Relaxed surfaces of MgCrO4 (Cmcm)

Miller indices refer to the conventional cell with roughly a = 5.5 Å, b = 8.3 Å, c = 6.2 Å. A slab's termination, or an adsorbate's site, needn't be the most stable one. Unless it was free, the lattice is the bulk crystal's, which may come from another functional.

A (011) slab with H2O added as an adsorbate (6 Cr, 2 H, 6 Mg and 25 O atoms), relaxed in r2SCAN+U with the first 8 atoms held:
39
Lattice="5.4857 0 0 0 10.4582 0 0 0 21.6128" pbc="T T F"
O 5.484 4.761 5.789
O 5.478 10.281 5.91
O 1.324 2.213 5.995
O 4.15 2.214 5.992
Cr 5.479 1.394 6.469
Mg 2.737 3.183 7.031
Mg 5.482 8.745 7.1
Cr 5.481 5.169 7.297
O 0.044 6.818 7.37
O 1.394 4.465 7.934
O 4.064 4.558 7.979
O 0.009 1.329 8.094
O 2.767 1.873 8.518
O 1.412 9.291 8.586
O 4.168 9.305 8.583
O 2.829 7.022 8.691
Cr 2.799 8.555 9.183
Mg 2.573 5.165 9.382
Mg 0.097 0.133 9.702
Cr 2.845 2.024 10.11
O 0.942 5.639 10.476
O 3.001 3.59 10.552
O 4.097 1.159 10.665
O 1.402 1.42 10.752
O 2.807 8.598 10.791
O 0.09 9.36 11.313
Cr 0.372 5.607 12.004
O 4.347 6.266 12.05
Mg 0.977 2.197 12.535
O 0.368 4.042 12.559
Mg 2.966 7.74 12.662
O 1.41 6.488 12.905
Cr 0.13 9.602 12.915
O 5.318 0.756 13.24
H 3.527 1.398 13.374
O 1.642 9.222 13.44
O 2.566 1.431 13.541
O 4.456 8.692 13.611
H 2.345 0.494 13.732

A (011) slab with H2O added as an adsorbate (6 Cr, 2 H, 6 Mg and 25 O atoms), relaxed in r2SCAN+U with the first 8 atoms held:
39
Lattice="5.4857 0 0 0 10.4582 0 0 0 21.6128" pbc="T T F"
O 5.484 4.761 5.789
O 5.478 10.281 5.91
O 1.324 2.213 5.995
O 4.15 2.214 5.992
Cr 5.479 1.394 6.469
Mg 2.737 3.183 7.031
Mg 5.482 8.745 7.1
Cr 5.481 5.169 7.297
O 0.044 6.819 7.365
O 1.399 4.465 7.924
O 4.066 4.56 7.988
O 0.016 1.332 8.095
O 2.791 1.872 8.525
O 1.404 9.29 8.57
O 4.162 9.317 8.587
O 2.83 7.031 8.679
Cr 2.79 8.561 9.177
Mg 2.564 5.18 9.379
Mg 0.091 0.127 9.696
Cr 2.856 2.032 10.116
O 0.881 5.664 10.414
O 2.933 3.603 10.557
O 4.157 1.242 10.684
O 1.443 1.356 10.749
O 2.78 8.604 10.785
O 0.041 9.343 11.302
Cr 0.308 5.591 11.941
O 4.279 6.244 11.991
Mg 0.898 2.16 12.488
O 0.3 4.01 12.452
Mg 2.906 7.715 12.643
O 1.348 6.452 12.86
Cr 0.08 9.568 12.908
O 5.268 0.719 13.246
H 3.448 1.416 13.362
O 1.591 9.181 13.432
O 2.493 1.45 13.559
O 4.409 8.644 13.593
H 2.282 0.52 13.77

A (011) slab with NH3 added as an adsorbate (6 Cr, 3 H, 6 Mg, 1 N and 24 O atoms), relaxed in r2SCAN+U with the first 8 atoms held:
40
Lattice="5.4857 0 0 0 10.4582 0 0 0 21.6128" pbc="T T F"
O 5.484 4.761 5.789
O 5.478 10.281 5.91
O 1.324 2.213 5.995
O 4.15 2.214 5.992
Cr 5.479 1.394 6.469
Mg 2.737 3.183 7.031
Mg 5.482 8.745 7.1
Cr 5.481 5.169 7.297
O 5.484 6.815 7.374
O 1.398 4.53 8.007
O 4.074 4.54 8.004
O 0.004 1.362 8.097
O 1.366 9.351 8.405
O 4.112 9.35 8.417
O 2.778 1.807 8.534
O 2.735 7.05 8.546
Cr 2.737 8.592 8.991
Mg 2.714 5.229 9.513
Mg 0.008 0.027 9.576
Cr 2.774 1.902 10.128
O 2.715 3.446 10.577
O 2.726 8.706 10.584
O 1.422 1.1 10.712
O 4.159 1.186 10.733
O 1.35 5.962 11.012
O 4.028 5.964 11.029
O 5.453 9.052 10.972
O 5.425 3.665 11.33
Cr 5.434 5.26 11.654
Mg 2.677 7.283 12.007
Mg 0.122 1.767 12.082
Cr 5.429 8.992 12.599
O 4.113 8.148 13.079
O 1.283 8.189 13.096
O 5.389 0.09 13.167
O 5.451 5.416 13.229
H 2.102 2.672 13.652
N 1.097 2.639 13.79
H 0.806 3.592 14.007
H 0.937 2.057 14.604

A (011) slab with NH3 added as an adsorbate (6 Cr, 3 H, 6 Mg, 1 N and 24 O atoms), relaxed in r2SCAN+U with the first 8 atoms held:
40
Lattice="5.4857 0 0 0 10.4582 0 0 0 21.6128" pbc="T T F"
O 5.484 4.761 5.789
O 5.478 10.281 5.91
O 1.324 2.213 5.995
O 4.15 2.214 5.992
Cr 5.479 1.394 6.469
Mg 2.737 3.183 7.031
Mg 5.482 8.745 7.1
Cr 5.481 5.169 7.297
O 5.484 6.816 7.373
O 1.398 4.531 8.006
O 4.075 4.539 8.005
O 0.002 1.359 8.097
O 1.369 9.35 8.404
O 4.113 9.348 8.419
O 2.775 1.806 8.534
O 2.737 7.048 8.545
Cr 2.738 8.59 8.992
Mg 2.717 5.231 9.513
Mg 0.01 0.023 9.577
Cr 2.774 1.903 10.128
O 2.719 3.448 10.574
O 2.721 8.706 10.585
O 1.421 1.104 10.715
O 4.16 1.186 10.734
O 1.356 5.967 11.002
O 4.03 5.965 11.026
O 5.45 9.047 10.975
O 5.435 3.673 11.31
Cr 5.442 5.264 11.641
Mg 2.683 7.283 12.006
Mg 0.114 1.772 12.077
Cr 5.429 8.994 12.602
O 1.282 8.191 13.099
O 4.113 8.15 13.085
O 5.392 0.093 13.164
O 5.465 5.42 13.217
H 2.013 2.766 13.699
N 1.01 2.671 13.814
H 0.663 3.61 14.008
H 0.867 2.086 14.631

A (011) slab (6 Cr, 6 Mg and 24 O atoms), relaxed in r2SCAN+U with the first 8 atoms held:
36
Lattice="5.4857 0 0 0 10.4582 0 0 0 21.6128" pbc="T T F"
O 5.484 4.761 5.789
O 5.478 10.281 5.91
O 1.324 2.213 5.995
O 4.15 2.214 5.992
Cr 5.479 1.394 6.469
Mg 2.737 3.183 7.031
Mg 5.482 8.745 7.1
Cr 5.481 5.169 7.297
O 5.481 6.816 7.37
O 1.397 4.536 8.012
O 4.078 4.536 8.009
O 5.478 1.356 8.097
O 1.367 9.325 8.424
O 4.109 9.324 8.424
O 2.737 1.789 8.505
O 2.737 7.023 8.568
Cr 2.738 8.566 9.012
Mg 5.481 0.001 9.555
Mg 2.737 5.231 9.556
Cr 2.738 1.893 10.098
O 2.739 3.436 10.542
O 2.738 8.669 10.605
O 1.367 1.135 10.686
O 4.109 1.135 10.686
O 5.481 9.105 11.013
O 1.397 5.924 11.099
O 4.077 5.922 11.099
O 5.48 3.643 11.741
Cr 5.48 5.29 11.813
Mg 5.481 1.716 12.011
Mg 2.738 7.275 12.081
Cr 5.48 9.067 12.641
O 1.324 8.247 13.115
O 4.151 8.246 13.115
O 5.48 0.179 13.2
O 5.48 5.699 13.32
